Relaxed structures from a DFT study of the aqueous equilibrium [Fe(H2O)6]²⁺ + C2H8N2 ⇌ [Fe(C2H8N2)(H2O)4]²⁺ + 2 H2O; ligand, in any protonation state: ethylenediamine

They can include metastable forms and fragments. Learned potentials proposed many of the starting structures.

A dissolved species (2 C, 1 Fe, 16 H, 2 N and 4 O atoms, charge +2, quintet), relaxed in B3LYP-D4 in a continuum of water:
25
pbc="F F F"
Fe 0.271 -0.669 0.05
N 0.78 1.289 -0.768
C -0.458 2.098 -0.76
C -1.213 1.869 0.543
N -1.503 0.427 0.706
H 1.169 1.242 -1.713
H 1.496 1.737 -0.19
H -0.248 3.172 -0.888
H -1.079 1.775 -1.612
H -0.59 2.187 1.393
H -2.132 2.476 0.556
H -1.771 0.228 1.673
H -2.309 0.165 0.132
O -0.38 -2.556 0.891
O 2.129 -1.532 -0.689
O -0.716 -1.282 -1.809
O 1.255 -0.291 1.971
H -0.5 -2.597 1.854
H -1.175 -2.964 0.511
H 2.051 -2.163 -1.422
H 2.701 -1.963 -0.033
H -1.008 -0.578 -2.409
H -0.27 -1.937 -2.37
H 2.075 -0.769 2.172
H 1.426 0.634 2.211

A dissolved species (2 C, 1 Fe, 18 H, 2 N and 5 O atoms, charge +2, quintet), relaxed in B3LYP-D4 in a continuum of water:
28
pbc="F F F"
Fe -0.325 -0.956 -0.316
N -0.721 2.413 0.523
C 0.706 2.705 0.214
C 1.638 1.539 0.499
N 1.438 0.391 -0.409
H -0.836 2.114 1.498
H -1.294 3.255 0.397
H 0.756 2.996 -0.846
H 1.015 3.567 0.82
H 2.665 1.931 0.413
H 1.508 1.196 1.537
H 2.207 -0.268 -0.262
H 1.547 0.711 -1.376
O -0.702 -0.561 1.839
O -1.531 0.455 -1.017
O 0.275 -1.863 -2.261
O -1.915 -2.515 -0.166
O 1.051 -2.506 0.47
H -0.428 -2.326 -2.744
H -2.476 0.261 -0.942
H 0.072 -0.406 2.402
H -2.694 -2.254 0.351
H 1.246 -3.214 -0.165
H -2.271 -2.838 -1.009
H 0.756 -2.957 1.277
H 0.666 -1.255 -2.909
H -1.131 1.627 -0.121
H -1.219 -1.24 2.301

A dissolved species (2 C, 1 Fe, 18 H, 2 N and 5 O atoms, charge +2, quintet), relaxed in B3LYP-D4 in a continuum of water:
28
pbc="F F F"
Fe -0.877 0.292 0.589
N -0.412 -1.025 -1.068
C 0.931 -1.631 -1.248
C 1.952 -0.689 -1.871
N 2.335 0.435 -1
H -0.686 -0.562 -1.941
H -1.091 -1.783 -0.952
H 0.854 -2.511 -1.906
H 1.287 -1.986 -0.268
H 2.83 -1.298 -2.15
H 1.541 -0.272 -2.806
H 3.049 0.999 -1.465
H 2.769 0.082 -0.143
O -2.03 -1.306 1.537
O 0.224 1.876 -0.369
O -2.702 0.952 -0.395
O 0.793 -0.24 1.867
O -1.472 1.629 2.227
H -2.73 -1.04 2.153
H -1.534 -2.004 1.994
H 1.113 1.405 -0.615
H 0.448 2.636 0.189
H -2.6 1.48 -1.204
H -3.387 0.295 -0.596
H 0.591 -0.518 2.775
H 1.518 0.401 1.946
H -1.972 2.413 1.947
H -0.743 1.969 2.772

A dissolved species (2 C, 1 Fe, 14 H, 2 N and 3 O atoms, charge +2, quintet), relaxed in B3LYP-D4 in a continuum of water:
22
pbc="F F F"
Fe 0.713 0.149 0.201
N -0.246 -1.421 -0.868
C -1.714 -1.3 -0.695
C -2.108 0.169 -0.763
N -1.329 0.93 0.239
H 0.077 -2.35 -0.586
H 0.001 -1.327 -1.859
H -1.971 -1.713 0.292
H -2.258 -1.879 -1.458
H -1.866 0.574 -1.758
H -3.194 0.276 -0.61
H -1.38 1.933 0.042
H -1.739 0.804 1.169
O 2.659 -0.765 0.109
O 0.86 0.035 2.289
O 1.515 1.892 -0.629
H 1.047 2.738 -0.528
H 3.275 -0.513 -0.597
H 1.714 -0.063 2.741
H 3.19 -0.814 0.921
H 0.291 0.556 2.877
H 2.461 2.088 -0.53

A dissolved species (2 C, 1 Fe, 14 H, 2 N and 3 O atoms, charge +2, quintet), relaxed in B3LYP-D4 in a continuum of water:
22
pbc="F F F"
Fe 0.303 -0.113 -0.789
N -0.361 1.45 0.526
C -1.077 0.792 1.648
C -0.336 -0.475 2.056
N -0.182 -1.363 0.875
H -0.968 2.139 0.074
H 0.444 1.971 0.885
H -1.177 1.465 2.513
H -2.089 0.538 1.298
H -0.874 -0.981 2.872
H 0.671 -0.222 2.419
H -1.061 -1.856 0.693
H 0.517 -2.086 1.062
O -1.652 -0.296 -1.689
O 2.362 0.094 -0.16
O 1.063 -0.424 -2.707
H -2.009 0.474 -2.162
H 0.501 -0.257 -3.482
H 2.82 0.927 -0.355
H -1.837 -1.061 -2.258
H 2.99 -0.609 -0.391
H 1.953 -0.107 -2.931

A dissolved species (2 C, 1 Fe, 14 H, 2 N and 3 O atoms, charge +2, quintet), relaxed in B3LYP-D4 in a continuum of water:
22
pbc="F F F"
Fe 0.709 0.14 0.216
N -0.242 -1.42 -0.875
C -1.712 -1.3 -0.716
C -2.104 0.171 -0.769
N -1.335 0.918 0.252
H 0.078 -2.352 -0.596
H 0.014 -1.319 -1.863
H -1.98 -1.724 0.264
H -2.249 -1.869 -1.491
H -1.85 0.588 -1.756
H -3.191 0.277 -0.627
H -1.386 1.923 0.07
H -1.754 0.777 1.175
O 2.652 -0.775 0.127
O 0.856 0.062 2.308
O 1.505 1.877 -0.63
H 1.045 2.727 -0.529
H 3.281 -0.512 -0.564
H 1.714 -0.037 2.752
H 3.174 -0.862 0.941
H 0.319 0.642 2.872
H 2.455 2.068 -0.562

A dissolved species with 12 outer waters (2 C, 1 Fe, 40 H, 2 N and 16 O atoms, charge +2, quintet), relaxed in B3LYP-D4 in a continuum of water:
61
pbc="F F F"
Fe -0.596 0.218 -0.289
N -0.406 2.355 -0.803
C -1.773 2.89 -0.96
C -2.66 2.353 0.155
N -2.633 0.876 0.135
H 0.139 2.522 -1.649
H 0.075 2.858 -0.054
H -1.789 3.992 -0.954
H -2.16 2.557 -1.936
H -2.274 2.686 1.13
H -3.684 2.746 0.048
H -2.983 0.497 1.018
H -3.256 0.519 -0.594
O -1.299 -1.826 0.128
O 1.475 -0.403 -0.558
O -0.876 -0.335 -2.411
O 0.085 0.62 1.794
H -1.576 -2.042 1.056
H -2.08 -1.979 -0.456
H 1.556 -1.058 -1.294
H 1.779 -0.852 0.276
H -0.713 0.4 -3.062
H -0.23 -1.04 -2.638
H 0.745 -0.086 2.012
H 0.609 1.462 1.817
O 1.651 2.843 1.602
H 2.273 2.999 2.328
H 2.204 2.586 0.826
O -3.099 -1.926 -1.932
H -3.927 -1.435 -1.815
H -2.46 -1.272 -2.296
O 1.15 -2.234 -2.531
H 1.744 -2.558 -3.224
H 0.939 -3.003 -1.948
O 4.363 -1.129 3.215
H 5.097 -0.896 2.624
H 4.371 -0.436 3.894
O 0.657 -3.701 2.331
H 0.593 -3.954 1.387
H -0.222 -3.314 2.537
O 2.845 1.944 -0.739
H 3.801 1.788 -0.724
H 2.428 1.046 -0.708
O -1.829 -2.415 2.706
H -1.949 -1.511 3.102
H -2.637 -2.91 2.91
O 1.982 2.808 -3.227
H 1.94 3.775 -3.199
H 2.323 2.538 -2.34
O -2.018 0.175 3.465
H -1.238 0.448 2.92
H -1.784 0.396 4.379
O -0.309 1.62 -4.173
H -0.99 2.31 -4.203
H 0.504 2.076 -3.842
O 1.948 -1.337 1.903
H 2.809 -1.266 2.376
H 1.561 -2.224 2.116
O 0.33 -3.913 -0.524
H -0.217 -4.668 -0.789
H -0.311 -3.185 -0.318
